Relaxed structures: I41/amd Sn(100) on P4/mmm MnPd(110)

4 cells of Sn(100) on 5 of MnPd(110), with [012] along [1-1-2]; the film is strained by +1.9% and −4.6% in the plane and +1.4% along its normal. The learned potential PET-MAD placed the film on the substrate, for up to three pairs of terminations. DFT then relaxed up to 6 Å on each side of the interface, with the rest of the substrate held and the rest of the film rigid, and the same atoms of each slab alone.

The interface (Mn30Pd30Sn32), relaxed in r2SCAN+rVV10:
92
Lattice="-7.1991 4.0187 0 -3.5995 -8.0373 0 0 0 34.56" pbc="T T F"
Mn -3.6 -6.028 6.677
Pd -8.999 -4.019 6.677
Pd -5.399 -4.019 6.677
Pd -1.8 -4.019 6.677
Mn -7.199 -2.009 6.677
Mn -3.6 -2.009 6.677
Pd -5.399 0 6.677
Pd -1.8 0 6.677
Mn -7.199 2.009 6.677
Mn -3.6 2.009 6.677
Pd -5.399 -6.028 8.686
Mn -7.199 -4.019 8.686
Mn -3.6 -4.019 8.686
Pd -8.999 -2.009 8.686
Pd -5.399 -2.009 8.686
Pd -1.8 -2.009 8.686
Mn -7.199 0 8.686
Mn -3.6 0 8.686
Mn 0 0 8.686
Pd -5.399 2.009 8.686
Mn -3.6 -6.028 10.696
Pd -8.999 -4.019 10.696
Pd -5.399 -4.019 10.696
Pd -1.8 -4.019 10.696
Mn -7.199 -2.009 10.696
Mn -3.6 -2.009 10.696
Pd -5.399 0 10.696
Pd -1.8 0 10.696
Mn -7.199 2.009 10.696
Mn -3.6 2.009 10.696
Mn -3.6 -8.033 12.695
Pd -5.4 -6.026 12.696
Mn -7.199 -4.014 12.697
Mn -3.599 -4.019 12.699
Pd -9.001 -2.008 12.693
Pd -5.397 -2.01 12.693
Pd -1.799 -2.011 12.695
Mn -7.199 -0.004 12.697
Mn -3.599 -0.004 12.695
Pd -5.399 2.01 12.694
Mn -3.605 -6.025 14.723
Pd -8.998 -4.007 14.685
Pd -5.394 -4.009 14.692
Pd -1.805 -4.026 14.693
Mn -7.199 -2.008 14.72
Mn -3.593 -2.009 14.723
Pd -5.399 -0.01 14.685
Pd -1.8 0 14.688
Mn -7.196 2.009 14.712
Mn -3.603 2.012 14.711
Mn -3.599 -8.027 16.66
Pd -5.426 -6.012 16.721
Mn -7.189 -4.027 16.66
Mn -3.6 -4.019 16.676
Pd -8.992 -2.011 16.737
Pd -5.407 -2.006 16.733
Pd -1.774 -2.025 16.725
Mn -7.208 0.01 16.657
Mn -3.6 -0.009 16.661
Pd -5.399 2.009 16.698
Sn -9.096 -0.276 18.947
Sn -3.705 1.732 18.914
Sn -7.08 2.307 18.917
Sn -4.129 -6.582 19.047
Sn -5.288 -3.72 18.951
Sn -8.412 -3.437 19.076
Sn -3.051 -1.431 19.057
Sn -5.968 -0.561 19.069
Sn -3.854 1.966 21.917
Sn -6.922 2.086 21.92
Sn -4.239 -6.963 22.02
Sn -2.062 -4.07 21.971
Sn -5.117 -3.933 21.974
Sn -8.353 -3.03 22.028
Sn -6.024 -0.953 22.026
Sn -2.939 -1.038 22.025
Sn -4.307 -6.521 25.028
Sn -8.274 -3.497 25.029
Sn -5.207 -3.507 25.028
Sn -2.875 -1.487 25.029
Sn -9.174 -0.483 25.029
Sn -6.107 -0.493 25.028
Sn -3.775 1.527 25.029
Sn -7.006 2.521 25.028
Sn -4.237 -6.965 27.987
Sn -2.033 -4.053 27.988
Sn -5.137 -3.951 27.987
Sn -8.332 -3.049 27.988
Sn -2.933 -1.04 27.988
Sn -6.037 -0.937 27.987
Sn -3.833 1.975 27.988
Sn -6.936 2.077 27.987

The strained slab of I41/amd Sn(100) alone (Sn32), relaxed in r2SCAN+rVV10:
32
Lattice="-7.1991 4.0187 0 -3.5995 -8.0373 0 0 0 22.4" pbc="T T F"
Sn -4.297 -6.572 6.685
Sn -5.197 -3.559 6.685
Sn -8.27 -3.438 6.685
Sn -2.87 -1.429 6.684
Sn -6.097 -0.545 6.685
Sn -9.169 -0.424 6.685
Sn -3.77 1.585 6.684
Sn -6.997 2.47 6.685
Sn -4.227 -6.933 9.673
Sn -2.042 -4.087 9.673
Sn -5.127 -3.919 9.673
Sn -8.341 -3.083 9.673
Sn -2.942 -1.073 9.673
Sn -6.027 -0.905 9.673
Sn -3.842 1.941 9.673
Sn -6.926 2.109 9.673
Sn -4.304 -6.521 12.685
Sn -8.271 -3.496 12.686
Sn -5.204 -3.507 12.685
Sn -2.872 -1.487 12.686
Sn -9.171 -0.482 12.686
Sn -6.104 -0.493 12.685
Sn -3.772 1.527 12.686
Sn -7.003 2.521 12.685
Sn -4.234 -6.965 15.644
Sn -2.03 -4.053 15.645
Sn -5.134 -3.951 15.644
Sn -8.329 -3.048 15.645
Sn -2.93 -1.039 15.645
Sn -6.034 -0.937 15.644
Sn -3.83 1.975 15.645
Sn -6.934 2.077 15.644
